Relaxed structures: La4Sn3

The amount of Ca in La4Sn3 was varied, by putting it in place of one La atom in cells of 28 and 14 atoms. In each cell the atoms and the lattice relaxed.

La4Sn3 (I-43d), relaxed in r2SCAN:
{"group": "I-43d", "cell": {"a": 9.847}, "sites": [["La", "16c", 0.0691, 0.4309, 0.5691], ["Sn", "12b", 0, 0.25, 0.875]]}

La4Sn3 (I-43d), relaxed in HISS:
{"group": "I-43d", "cell": {"a": 9.843}, "sites": [["La", "16c", 0.068, 0.432, 0.568], ["Sn", "12b", 0, 0.25, 0.875]]}

La4Sn3 (I-43d), relaxed in HSE06:
{"group": "I-43d", "cell": {"a": 9.833}, "sites": [["La", "16c", 0.0683, 0.4317, 0.5683], ["Sn", "12b", 0, 0.25, 0.875]]}

Ca substituting for La in La4Sn3 (I-43d), 6.25% Ca, relaxed in r2SCAN:
{"group": "R3", "cell": {"a": 13.915, "c": 17.022}, "sites": [["Ca", "3a", 0, 0, 0.1818], ["La", "3a", 0, 0, 0.4272], ["La", "3a", 0, 0, 0.6802], ["La", "3a", 0, 0, 0.9335], ["La", "9b", 0.0461, 0.4537, 0.0226], ["La", "9b", 0.0462, 0.4548, 0.5236], ["La", "9b", 0.0463, 0.5931, 0.2729], ["La", "9b", 0.0484, 0.5926, 0.7739], ["Sn", "9b", 0.1645, 0.7074, 0.9588], ["Sn", "9b", 0.1661, 0.4569, 0.7079], ["Sn", "9b", 0.167, 0.4591, 0.2079], ["Sn", "9b", 0.1678, 0.7089, 0.4583]]}

Ca substituting for La in La4Sn3 (I-43d), 6.25% Ca, relaxed in PBEsol:
{"group": "R3", "cell": {"a": 13.667, "c": 16.711}, "sites": [["Ca", "3a", 0, 0, 0.1789], ["La", "3a", 0, 0, 0.4249], ["La", "3a", 0, 0, 0.6778], ["La", "3a", 0, 0, 0.9315], ["La", "9b", 0.0475, 0.4516, 0.0233], ["La", "9b", 0.048, 0.5959, 0.2739], ["La", "9b", 0.0483, 0.4538, 0.5246], ["La", "9b", 0.0484, 0.5955, 0.7742], ["Sn", "9b", 0.1643, 0.7069, 0.9583], ["Sn", "9b", 0.1662, 0.4571, 0.7085], ["Sn", "9b", 0.1669, 0.4592, 0.2077], ["Sn", "9b", 0.168, 0.7092, 0.4584]]}

Ca substituting for La in La4Sn3 (I-43d), 6.25% Ca, relaxed in HISS:
{"group": "R3", "cell": {"a": 13.907, "c": 17.03}, "sites": [["Ca", "3a", 0, 0, 0.1825], ["La", "3a", 0, 0, 0.4286], ["La", "3a", 0, 0, 0.6813], ["La", "3a", 0, 0, 0.9345], ["La", "9b", 0.0452, 0.4545, 0.0223], ["La", "9b", 0.0454, 0.4553, 0.5231], ["La", "9b", 0.0455, 0.5919, 0.2724], ["La", "9b", 0.0482, 0.5911, 0.7737], ["Sn", "9b", 0.1646, 0.7078, 0.9592], ["Sn", "9b", 0.1656, 0.4562, 0.7074], ["Sn", "9b", 0.1671, 0.4591, 0.208], ["Sn", "9b", 0.1677, 0.7087, 0.4584]]}

Ca substituting for La in La4Sn3 (I-43d), 6.25% Ca, relaxed in HSE06:
{"group": "R3", "cell": {"a": 13.894, "c": 17.011}, "sites": [["Ca", "3a", 0, 0, 0.182], ["La", "3a", 0, 0, 0.4283], ["La", "3a", 0, 0, 0.681], ["La", "3a", 0, 0, 0.9343], ["La", "9b", 0.0454, 0.4543, 0.0224], ["La", "9b", 0.0456, 0.4552, 0.5233], ["La", "9b", 0.0457, 0.5922, 0.2725], ["La", "9b", 0.0481, 0.5914, 0.7737], ["Sn", "9b", 0.1645, 0.7077, 0.9591], ["Sn", "9b", 0.1657, 0.4563, 0.7075], ["Sn", "9b", 0.167, 0.4591, 0.208], ["Sn", "9b", 0.1678, 0.7088, 0.4584]]}

Ca substituting for La in La4Sn3 (I-43d), 12.5% Ca, relaxed in r2SCAN:
{"group": "R3", "cell": {"a": 13.89, "c": 8.501}, "sites": [["Ca", "3a", 0, 0, 0.1386], ["La", "3a", 0, 0, 0.6393], ["La", "9b", 0.0465, 0.5921, 0.4539], ["La", "9b", 0.0488, 0.455, 0.9524], ["Sn", "9b", 0.1659, 0.4577, 0.5824], ["Sn", "9b", 0.1662, 0.7087, 0.0853]]}

Ca substituting for La in La4Sn3 (I-43d), 12.5% Ca, relaxed in PBEsol:
{"group": "R3", "cell": {"a": 13.65, "c": 8.348}, "sites": [["Ca", "3a", 0, 0, 0.1438], ["La", "3a", 0, 0, 0.643], ["La", "9b", 0.0481, 0.5952, 0.452], ["La", "9b", 0.0486, 0.4526, 0.9515], ["Sn", "9b", 0.1659, 0.4581, 0.5833], ["Sn", "9b", 0.1663, 0.7084, 0.0843]]}

Ca substituting for La in La4Sn3 (I-43d), 12.5% Ca, relaxed in HISS:
{"group": "R3", "cell": {"a": 13.883, "c": 8.516}, "sites": [["Ca", "3a", 0, 0, 0.137], ["La", "3a", 0, 0, 0.6368], ["La", "9b", 0.0456, 0.5906, 0.4544], ["La", "9b", 0.0486, 0.4559, 0.9532], ["Sn", "9b", 0.1656, 0.709, 0.0863], ["Sn", "9b", 0.166, 0.4575, 0.5816]]}

Ca substituting for La in La4Sn3 (I-43d), 12.5% Ca, relaxed in HSE06:
{"group": "R3", "cell": {"a": 13.868, "c": 8.506}, "sites": [["Ca", "3a", 0, 0, 0.1381], ["La", "3a", 0, 0, 0.6372], ["La", "9b", 0.0457, 0.5909, 0.4542], ["La", "9b", 0.0485, 0.4555, 0.953], ["Sn", "9b", 0.1657, 0.7089, 0.086], ["Sn", "9b", 0.166, 0.4575, 0.5817]]}
